Relaxed structures from a DFT study of the etch step HCl(g) → Cl (on 1 Mo) + H (on 1 N) (HCl splitting its H-Cl bond, starting over Mo and N) on bare β-Mo2N(001)

They can include metastable forms and reference structures, such as a clean host or a free molecule. Learned potentials proposed many of the starting structures, and made any amorphous part.

A slab (ClHMo64N32, net moment 0.1 μB), relaxed in r2SCAN+rVV10 with the first 48 atoms held:
98
Lattice="12.0144 0 0 0 12.0144 0 0 0 22.5" pbc="T T F"
Mo 3.004 0 6
Mo 9.011 0 6
Mo 0 3.004 6
Mo 6.007 3.004 6
Mo 3.004 6.007 6
Mo 9.011 6.007 6
Mo 0 9.011 6
Mo 6.007 9.011 6
N 4.505 1.502 6.111
N 10.513 1.502 6.111
N 1.502 4.505 6.111
N 7.509 4.505 6.111
N 4.505 7.509 6.111
N 10.513 7.509 6.111
N 1.502 10.513 6.111
N 7.509 10.513 6.111
Mo 0 0 6.221
Mo 6.007 0 6.221
Mo 3.004 3.004 6.221
Mo 9.011 3.004 6.221
Mo 0 6.007 6.221
Mo 6.007 6.007 6.221
Mo 3.004 9.011 6.221
Mo 9.011 9.011 6.221
Mo 1.502 1.502 7.975
Mo 7.509 1.502 7.975
Mo 4.505 4.505 7.975
Mo 10.513 4.505 7.975
Mo 1.502 7.509 7.975
Mo 7.509 7.509 7.975
Mo 4.505 10.513 7.975
Mo 10.513 10.513 7.975
N 3.004 0 8.085
N 9.011 0 8.085
N 0 3.004 8.085
N 6.007 3.004 8.085
N 3.004 6.007 8.085
N 9.011 6.007 8.085
N 0 9.011 8.085
N 6.007 9.011 8.085
Mo 4.505 1.502 8.196
Mo 10.513 1.502 8.196
Mo 1.502 4.505 8.196
Mo 7.509 4.505 8.196
Mo 4.505 7.509 8.196
Mo 10.513 7.509 8.196
Mo 1.502 10.513 8.196
Mo 7.509 10.513 8.196
N 1.498 1.503 10.069
N 7.514 1.508 10.108
Mo 2.988 3.015 10.149
N 4.503 4.499 10.073
N 10.529 4.522 10.076
N 1.501 7.495 10.056
N 7.503 7.507 10.065
Mo 2.994 8.99 10.056
N 4.501 10.514 10.115
N 10.508 10.512 10.071
Mo 5.993 12.007 10.138
Mo 12.006 0.008 10.176
Mo 9.019 3.015 10.169
Mo 0.016 6.011 10.198
Mo 5.989 6.007 10.184
Mo 9.021 9.003 10.153
Mo 3.034 0.005 10.307
Mo 0.008 3.012 10.308
Mo 5.995 2.979 10.306
Mo 2.997 5.994 10.307
Mo 9 6.007 10.301
Mo 0.007 9.021 10.296
Mo 5.992 8.998 10.295
Mo 8.992 12.005 10.296
Mo 1.487 10.511 11.934
Mo 7.466 10.609 11.911
Mo 4.59 1.415 11.955
Mo 10.499 1.513 11.955
Mo 1.508 4.499 11.971
Mo 7.52 4.493 11.961
Mo 10.51 7.519 11.96
Mo 4.546 7.606 11.985
Mo 7.419 1.402 12.105
Mo 1.501 1.502 12.057
Mo 4.487 4.503 12.06
Mo 10.478 4.489 12.064
Mo 1.434 7.478 12.054
Mo 7.53 7.475 12.052
N 2.959 9.049 12.118
Mo 10.536 10.488 12.057
Mo 4.671 10.558 12.159
N 3.032 2.966 12.324
N 8.963 2.955 12.337
N 6.008 5.993 12.343
N 8.976 9.031 12.318
N 12 0.016 12.358
N 11.982 5.975 12.376
N 6.018 0.015 13.02
H 6.047 11.985 14.045
Cl 5.124 8.971 14.13

A slab (ClHMo64N32, net moment 0.1 μB), relaxed in r2SCAN+rVV10 with the first 48 atoms held:
98
Lattice="12.0144 0 0 0 12.0144 0 0 0 22.5" pbc="T T F"
Mo 3.004 0 6
Mo 9.011 0 6
Mo 0 3.004 6
Mo 6.007 3.004 6
Mo 3.004 6.007 6
Mo 9.011 6.007 6
Mo 0 9.011 6
Mo 6.007 9.011 6
N 4.505 1.502 6.111
N 10.513 1.502 6.111
N 1.502 4.505 6.111
N 7.509 4.505 6.111
N 4.505 7.509 6.111
N 10.513 7.509 6.111
N 1.502 10.513 6.111
N 7.509 10.513 6.111
Mo 0 0 6.221
Mo 6.007 0 6.221
Mo 3.004 3.004 6.221
Mo 9.011 3.004 6.221
Mo 0 6.007 6.221
Mo 6.007 6.007 6.221
Mo 3.004 9.011 6.221
Mo 9.011 9.011 6.221
Mo 1.502 1.502 7.975
Mo 7.509 1.502 7.975
Mo 4.505 4.505 7.975
Mo 10.513 4.505 7.975
Mo 1.502 7.509 7.975
Mo 7.509 7.509 7.975
Mo 4.505 10.513 7.975
Mo 10.513 10.513 7.975
N 3.004 0 8.085
N 9.011 0 8.085
N 0 3.004 8.085
N 6.007 3.004 8.085
N 3.004 6.007 8.085
N 9.011 6.007 8.085
N 0 9.011 8.085
N 6.007 9.011 8.085
Mo 4.505 1.502 8.196
Mo 10.513 1.502 8.196
Mo 1.502 4.505 8.196
Mo 7.509 4.505 8.196
Mo 4.505 7.509 8.196
Mo 10.513 7.509 8.196
Mo 1.502 10.513 8.196
Mo 7.509 10.513 8.196
N 1.5 1.496 10.064
N 7.516 1.507 10.107
N 4.505 4.501 10.071
N 10.53 4.522 10.076
N 1.488 7.509 10.056
N 7.51 7.505 10.069
Mo 2.983 9.002 10.057
Mo 9.021 8.995 10.149
N 4.507 10.508 10.116
N 10.506 10.51 10.072
Mo 6.001 12.001 10.139
Mo 2.995 3.015 10.153
Mo 9.022 3.012 10.168
Mo 0.004 6.023 10.198
Mo 6.015 5.999 10.176
Mo 0 11.996 10.184
Mo 0.001 2.994 10.301
Mo 5.998 2.985 10.297
Mo 3.013 6.014 10.296
Mo 9.019 6.014 10.308
Mo 6.012 9.041 10.307
Mo 12.002 9.004 10.308
Mo 2.992 12 10.295
Mo 8.986 12.002 10.305
Mo 4.601 1.46 11.913
Mo 4.504 7.495 11.934
Mo 10.501 1.512 11.96
Mo 1.511 4.503 11.96
Mo 7.519 4.491 11.955
Mo 10.506 7.514 11.972
Mo 1.598 10.553 11.985
Mo 7.421 10.598 11.955
Mo 7.411 1.409 12.104
Mo 1.468 1.522 12.052
Mo 4.479 4.529 12.057
Mo 10.495 4.469 12.064
Mo 1.471 7.441 12.054
Mo 7.51 7.508 12.058
N 3.041 8.966 12.118
Mo 10.51 10.492 12.06
Mo 4.552 10.678 12.16
N 12.001 0 12.342
N 3.023 2.969 12.318
N 8.962 2.956 12.336
N 8.973 9.038 12.325
N 6.022 5.993 12.358
N 11.983 5.974 12.377
N 6.021 0.013 13.02
H 5.976 0.042 14.046
Cl 2.964 11.134 14.129
